Relaxed structures from a DFT study of propene adsorbed on α-cristobalite SiO2(101) with 4.9 single silanols per nm²

They can include metastable forms and reference structures, such as a clean host or a free molecule. Learned potentials proposed many of the starting structures, and made any amorphous part.

A slab (C3H22O64Si32), relaxed in r2SCAN+rVV10 with the first 40 atoms held:
121
Lattice="12.8567 0 0 -2.0524 12.6918 0 0 0 29" pbc="T T F"
H 7.08 2.814 5
H 3.353 5.987 5
H -0.375 9.16 5
H 8.755 12.333 5
H 1.73 0.184 5.474
H 10.859 3.357 5.474
H 7.132 6.53 5.474
H 3.405 9.703 5.474
O 5.86 1.102 6.332
O 2.133 4.275 6.332
O 11.262 7.448 6.332
O 7.535 10.621 6.332
Si 6.589 2.542 6.355
Si 2.862 5.715 6.355
Si -0.866 8.888 6.355
Si 8.264 12.061 6.355
Si 2.254 0.294 6.843
O 9.267 0.518 6.773
Si 11.383 3.467 6.843
O 5.539 3.691 6.773
Si 7.656 6.64 6.843
O 1.812 6.864 6.773
Si 3.929 9.813 6.843
O 10.941 10.037 6.773
O 0 2.816 6.898
O 9.129 5.989 6.898
O 5.402 9.162 6.898
O 1.675 12.335 6.898
Si 5.232 0.017 7.345
O 2.383 1.84 7.29
Si 1.505 3.19 7.345
O 11.512 5.013 7.29
Si 10.634 6.363 7.345
O 7.785 8.186 7.29
Si 6.907 9.536 7.345
O 4.058 11.358 7.29
O 7.806 2.577 7.414
O 4.078 5.75 7.414
O 0.351 8.923 7.414
O 9.48 12.096 7.414
Si 1.646 8.065 7.846
Si 9.105 1.719 7.855
O 10.408 2.674 7.864
Si 5.376 4.892 7.854
O 6.68 5.845 7.865
O 2.954 9.014 7.866
Si 10.782 11.239 7.853
O -0.774 12.196 7.862
O 5.26 0.654 8.826
O 1.543 3.838 8.819
O 10.648 6.997 8.829
O 6.939 10.147 8.838
O 1.397 7.486 9.331
O 8.917 1.154 9.358
O 5.168 4.329 9.355
O 10.613 10.675 9.356
O 0.089 2.151 10.203
O 1.804 11.642 10.244
Si 4.61 0.384 10.273
Si 0.867 3.57 10.252
O 9.201 5.338 10.258
Si 9.993 6.753 10.28
O 5.488 8.505 10.294
Si 6.299 9.908 10.297
O 3.572 1.573 10.62
O -0.164 4.761 10.592
O 8.988 7.964 10.632
O 5.289 11.128 10.617
Si 1.92 7.655 10.849
Si 9.399 1.36 10.893
Si 5.647 4.514 10.891
Si -1.76 10.889 10.889
O 3.389 7.004 10.984
O 10.877 0.756 11.122
O 7.121 3.901 11.103
O -0.289 10.274 11.134
O 9.504 2.923 11.284
O 5.75 6.068 11.321
O 2.065 9.208 11.266
O -1.643 12.455 11.271
O 5.774 0.417 11.395
Si 12.423 1.134 11.359
O 2.025 3.581 11.384
Si 8.658 4.296 11.38
O 11.165 6.748 11.395
Si 4.899 7.443 11.363
O 7.454 9.914 11.425
Si 1.265 10.608 11.379
Si -0.38 5.875 11.749
O 8.361 0.564 11.847
Si 3.337 2.709 11.751
O 4.608 3.706 11.839
O 0.899 6.867 11.827
Si 8.804 9.088 11.794
O 10.042 10.124 11.835
Si 5.045 12.25 11.758
O -0.217 1.86 12.806
O 5.013 8.165 12.816
O 1.509 11.279 12.845
O 8.797 4.978 12.852
H 0.678 1.801 13.168
O 2.976 2.01 13.177
H -0.448 4.205 13.233
O -0.672 5.142 13.171
H 9.689 5.058 13.211
H 2.424 11.262 13.16
O 4.692 11.528 13.175
H 8.319 7.531 13.313
O 8.704 8.41 13.256
H 3.363 1.148 13.363
H 2.823 5.603 13.389
H 5.113 10.679 13.351
H 4.749 7.594 13.558
H 1.981 7.884 14.22
C 3.123 6.076 14.323
H 4.958 5.035 14.376
C 4.306 5.759 14.85
C 2.152 7.046 14.903
H 1.177 6.574 15.043
H 4.641 6.195 15.786
H 2.498 7.44 15.859

A slab (C3H22O64Si32), relaxed in r2SCAN+rVV10 with the first 40 atoms held:
121
Lattice="12.8567 0 0 -2.0524 12.6918 0 0 0 29" pbc="T T F"
H 7.08 2.814 5
H 3.353 5.987 5
H -0.375 9.16 5
H 8.755 12.333 5
H 1.73 0.184 5.474
H 10.859 3.357 5.474
H 7.132 6.53 5.474
H 3.405 9.703 5.474
O 5.86 1.102 6.332
O 2.133 4.275 6.332
O 11.262 7.448 6.332
O 7.535 10.621 6.332
Si 6.589 2.542 6.355
Si 2.862 5.715 6.355
Si -0.866 8.888 6.355
Si 8.264 12.061 6.355
Si 2.254 0.294 6.843
O 9.267 0.518 6.773
Si 11.383 3.467 6.843
O 5.539 3.691 6.773
Si 7.656 6.64 6.843
O 1.812 6.864 6.773
Si 3.929 9.813 6.843
O 10.941 10.037 6.773
O 0 2.816 6.898
O 9.129 5.989 6.898
O 5.402 9.162 6.898
O 1.675 12.335 6.898
Si 5.232 0.017 7.345
O 2.383 1.84 7.29
Si 1.505 3.19 7.345
O 11.512 5.013 7.29
Si 10.634 6.363 7.345
O 7.785 8.186 7.29
Si 6.907 9.536 7.345
O 4.058 11.358 7.29
O 7.806 2.577 7.414
O 4.078 5.75 7.414
O 0.351 8.923 7.414
O 9.48 12.096 7.414
Si 5.373 4.892 7.848
Si 9.104 1.72 7.854
O 10.409 2.672 7.865
O 6.681 5.841 7.866
Si 1.653 8.066 7.852
O 2.954 9.022 7.862
Si 10.78 11.238 7.855
O -0.774 12.192 7.863
O 5.268 0.66 8.822
O 1.523 3.825 8.827
O 10.666 6.973 8.838
O 6.937 10.174 8.825
O 5.127 4.317 9.337
O 8.9 1.166 9.36
O 1.477 7.501 9.354
O 10.587 10.677 9.359
O 0.072 2.16 10.248
O 5.519 8.468 10.229
O 1.749 11.673 10.207
Si 4.589 0.395 10.254
Si 0.861 3.578 10.274
O 9.201 5.329 10.279
Si 10.018 6.729 10.293
Si 6.279 9.898 10.267
O 3.568 1.595 10.594
O -0.15 4.785 10.621
O 9.009 7.951 10.609
O 5.24 11.087 10.61
Si 9.368 1.349 10.899
Si 5.639 4.49 10.86
Si 1.953 7.714 10.889
Si 11.061 10.878 10.897
O 7.107 3.841 11.005
O 10.845 0.746 11.121
O 3.426 7.104 11.135
O -0.318 10.276 11.129
O 9.46 2.9 11.346
O 5.783 6.046 11.271
O 2.069 9.28 11.271
O -1.69 12.441 11.292
O 5.746 0.396 11.387
Si 12.387 1.13 11.381
O 2.028 3.577 11.393
Si 8.62 4.284 11.371
O 11.17 6.733 11.423
Si 4.98 7.443 11.374
O 7.437 9.927 11.395
Si 1.229 10.653 11.361
Si 5.009 12.218 11.745
O 8.331 0.525 11.835
Si 3.341 2.707 11.751
O 4.615 3.703 11.835
Si -0.339 5.903 11.788
O 0.897 6.945 11.831
Si 8.763 9.068 11.756
O 10.021 10.081 11.845
O 12.552 1.829 12.845
O 8.745 5.036 12.803
O 5.221 8.137 12.831
O 1.45 11.375 12.811
H 3.282 1.039 13.241
H 0.593 1.867 13.201
O 3.026 1.967 13.166
O -0.455 5.205 13.239
H 6.131 8.099 13.159
O 8.416 8.336 13.168
H 2.345 11.309 13.171
O 4.667 11.506 13.172
H 6.611 2.357 13.26
H -0.683 4.27 13.262
H 8.8 7.462 13.31
H 5.009 10.616 13.312
H 8.686 4.481 13.601
H 8.896 1.79 14.26
C 6.757 2.281 14.342
H 6.435 1.273 14.621
C 8.187 2.485 14.705
H 6.102 3.005 14.828
C 8.646 3.438 15.516
H 9.701 3.524 15.749
H 7.973 4.143 15.995

A slab (C3H22O64Si32), relaxed in r2SCAN+rVV10 with the first 40 atoms held:
121
Lattice="12.8567 0 0 -2.0524 12.6918 0 0 0 29" pbc="T T F"
H 7.08 2.814 5
H 3.353 5.987 5
H -0.375 9.16 5
H 8.755 12.333 5
H 1.73 0.184 5.474
H 10.859 3.357 5.474
H 7.132 6.53 5.474
H 3.405 9.703 5.474
O 5.86 1.102 6.332
O 2.133 4.275 6.332
O 11.262 7.448 6.332
O 7.535 10.621 6.332
Si 6.589 2.542 6.355
Si 2.862 5.715 6.355
Si -0.866 8.888 6.355
Si 8.264 12.061 6.355
Si 2.254 0.294 6.843
O 9.267 0.518 6.773
Si 11.383 3.467 6.843
O 5.539 3.691 6.773
Si 7.656 6.64 6.843
O 1.812 6.864 6.773
Si 3.929 9.813 6.843
O 10.941 10.037 6.773
O 0 2.816 6.898
O 9.129 5.989 6.898
O 5.402 9.162 6.898
O 1.675 12.335 6.898
Si 5.232 0.017 7.345
O 2.383 1.84 7.29
Si 1.505 3.19 7.345
O 11.512 5.013 7.29
Si 10.634 6.363 7.345
O 7.785 8.186 7.29
Si 6.907 9.536 7.345
O 4.058 11.358 7.29
O 7.806 2.577 7.414
O 4.078 5.75 7.414
O 0.351 8.923 7.414
O 9.48 12.096 7.414
Si 10.775 11.238 7.848
Si 9.108 1.72 7.853
O 10.408 2.677 7.863
Si 5.378 4.892 7.855
O 6.68 5.847 7.863
Si 1.649 8.066 7.853
O 2.953 9.018 7.865
O -0.774 12.188 7.865
O 5.261 0.625 8.839
O 1.532 3.827 8.826
O 10.669 7.009 8.82
O 6.923 10.171 8.827
O 10.534 10.66 9.335
O 8.934 1.155 9.355
O 5.188 4.331 9.36
O 1.443 7.505 9.355
O 0.111 2.133 10.24
O 9.204 5.333 10.207
O 5.46 8.514 10.246
Si 4.611 0.391 10.294
Si 0.874 3.561 10.27
Si 9.988 6.749 10.252
Si 6.256 9.928 10.273
O 1.73 11.689 10.287
O 3.609 1.621 10.607
O -0.159 4.756 10.612
O 8.965 7.947 10.588
O 5.249 11.14 10.617
Si 9.408 1.372 10.89
Si 5.661 4.539 10.897
Si 1.913 7.697 10.892
Si 11.041 10.837 10.859
O -0.35 10.187 11.019
O 10.879 0.76 11.142
O 7.138 3.937 11.134
O 3.386 7.087 11.12
O 9.524 2.939 11.267
O 5.767 6.104 11.286
O 2.014 9.252 11.322
O -1.671 12.395 11.264
O 5.763 0.392 11.425
Si 12.434 1.099 11.379
O 2.034 3.59 11.397
Si 8.685 4.312 11.363
O 11.144 6.755 11.386
Si 4.926 7.479 11.379
O 7.418 9.921 11.396
Si 1.165 10.629 11.373
Si -0.397 5.887 11.746
Si 8.737 9.057 11.748
O 8.348 0.606 11.831
Si 3.361 2.734 11.755
O 4.619 3.747 11.848
O 0.871 6.89 11.837
O 10.004 10.061 11.829
Si 5.061 12.256 11.786
O -0.177 1.778 12.841
O 8.911 5.033 12.811
O 5.087 8.175 12.845
O 1.306 11.36 12.816
H 0.736 1.749 13.161
O 3.014 2.002 13.168
H 9.808 4.974 13.166
O -0.75 5.184 13.173
H 8.683 7.385 13.232
H 5.984 8.224 13.198
O 8.433 8.314 13.163
O 4.951 11.557 13.238
H 3.419 1.141 13.326
H -0.37 4.316 13.348
H 4.691 10.63 13.264
H -0.75 8.537 13.597
H 1.274 10.786 13.601
H 1.661 8.294 14.093
H -1.442 10.073 14.141
C -0.94 9.161 14.472
C 1.521 8.987 14.917
H 11.204 8.642 15.119
C 0.315 9.471 15.214
H 2.396 9.242 15.503
H 0.217 10.145 16.063

A slab (C3H22O64Si32), relaxed in r2SCAN+rVV10 with the first 40 atoms held:
121
Lattice="12.8567 0 0 -2.0524 12.6918 0 0 0 29" pbc="T T F"
H 7.08 2.814 5
H 3.353 5.987 5
H -0.375 9.16 5
H 8.755 12.333 5
H 1.73 0.184 5.474
H 10.859 3.357 5.474
H 7.132 6.53 5.474
H 3.405 9.703 5.474
O 5.86 1.102 6.332
O 2.133 4.275 6.332
O 11.262 7.448 6.332
O 7.535 10.621 6.332
Si 6.589 2.542 6.355
Si 2.862 5.715 6.355
Si -0.866 8.888 6.355
Si 8.264 12.061 6.355
Si 2.254 0.294 6.843
O 9.267 0.518 6.773
Si 11.383 3.467 6.843
O 5.539 3.691 6.773
Si 7.656 6.64 6.843
O 1.812 6.864 6.773
Si 3.929 9.813 6.843
O 10.941 10.037 6.773
O 0 2.816 6.898
O 9.129 5.989 6.898
O 5.402 9.162 6.898
O 1.675 12.335 6.898
Si 5.232 0.017 7.345
O 2.383 1.84 7.29
Si 1.505 3.19 7.345
O 11.512 5.013 7.29
Si 10.634 6.363 7.345
O 7.785 8.186 7.29
Si 6.907 9.536 7.345
O 4.058 11.358 7.29
O 7.806 2.577 7.414
O 4.078 5.75 7.414
O 0.351 8.923 7.414
O 9.48 12.096 7.414
Si 9.105 1.718 7.853
O 10.407 2.673 7.864
Si 5.379 4.892 7.853
O 6.679 5.849 7.864
Si 1.651 8.066 7.852
O 2.953 9.021 7.863
Si 10.78 11.237 7.852
O -0.776 12.194 7.863
O 5.259 0.666 8.819
O 1.502 3.82 8.834
O 10.649 7.012 8.818
O 6.925 10.18 8.823
O 8.904 1.139 9.347
O 10.593 10.649 9.345
O 5.196 4.319 9.353
O 1.47 7.501 9.356
O 9.191 5.357 10.242
O 5.463 8.532 10.248
O 1.714 11.717 10.22
Si 4.567 0.433 10.25
O 0.041 2.211 10.308
Si 0.842 3.617 10.292
Si 9.971 6.776 10.257
Si 6.249 9.949 10.263
O 3.557 1.65 10.569
O -0.142 4.851 10.628
O 8.951 7.987 10.581
O 5.232 11.16 10.59
Si 9.377 1.354 10.883
Si 5.665 4.535 10.89
Si 1.937 7.738 10.888
Si 11.057 10.88 10.881
O 10.839 0.726 11.128
O -0.328 10.276 11.148
O 9.506 2.923 11.241
O 7.137 3.937 11.153
O 3.402 7.121 11.163
O 2.062 9.308 11.245
O -1.684 12.45 11.225
O 5.77 6.103 11.258
O 5.717 0.444 11.388
Si 12.378 1.123 11.402
O 2.02 3.629 11.406
Si 8.689 4.306 11.379
O 11.13 6.812 11.381
Si 4.954 7.488 11.386
O 7.406 9.971 11.395
Si 1.216 10.676 11.366
Si 3.339 2.753 11.737
Si 8.729 9.104 11.736
Si 4.992 12.28 11.739
O 8.311 0.588 11.832
O 4.611 3.747 11.832
Si -0.395 5.981 11.768
O 0.88 6.978 11.848
O 10.001 10.098 11.828
O 8.938 4.977 12.843
O 1.453 11.373 12.823
O 12.544 1.718 12.9
O 5.195 8.158 12.853
O 3.03 2.001 13.149
O 8.378 8.373 13.15
H 3.317 1.083 13.233
H 0.586 1.865 13.217
H 9.84 4.911 13.185
O -0.763 5.327 13.202
H 6.109 8.13 13.172
H 2.361 11.333 13.156
O 4.635 11.553 13.153
H 8.788 7.519 13.325
H 5.042 10.699 13.333
H 2.943 5.869 13.486
H -0.072 4.902 13.736
H 3.568 4.444 14.338
C 3.053 5.395 14.467
C 1.727 5.217 15.12
H 3.689 6.061 15.056
H 1.678 3.113 15.172
C 1.166 4.041 15.402
H 1.19 6.13 15.375
H 0.203 3.973 15.894
